Relaxed surfaces of AsS2H (Cc)

Miller indices refer to the conventional cell with roughly a = 12.1 Å, b = 5.8 Å, c = 5.5 Å, beta = 112.3°. A slab's termination, or an adsorbate's site, needn't be the most stable one. Unless it was free, the lattice is the bulk crystal's, which may come from another functional.

A (100) slab (6 As, 6 H and 12 S atoms), relaxed in r2SCAN with the first 8 atoms held:
24
Lattice="5.4286 0 0 0 5.6382 0 0 0 28.1651" pbc="T T F"
H 3.689 0.616 12.72
S 4.669 1.55 12.714
S 1.955 4.088 12.714
H 0.975 5.023 12.72
As 4.657 1.609 14.976
As 1.942 4.029 14.976
S 1.422 1.854 15.451
S 4.136 3.785 15.451
S 0.091 1.296 6.938
S 2.806 4.342 6.938
H 4.52 2.209 6.966
H 1.806 3.429 6.966
As 0.083 1.214 9.195
As 2.798 4.424 9.195
S 2.28 0.981 9.651
S 4.994 4.657 9.651
S 3.802 1.28 18.504
H 2.811 2.202 18.52
H 0.097 3.436 18.52
S 1.088 4.358 18.504
As 3.808 1.204 20.762
As 1.094 4.434 20.762
S 0.578 0.987 21.214
S 3.292 4.651 21.214
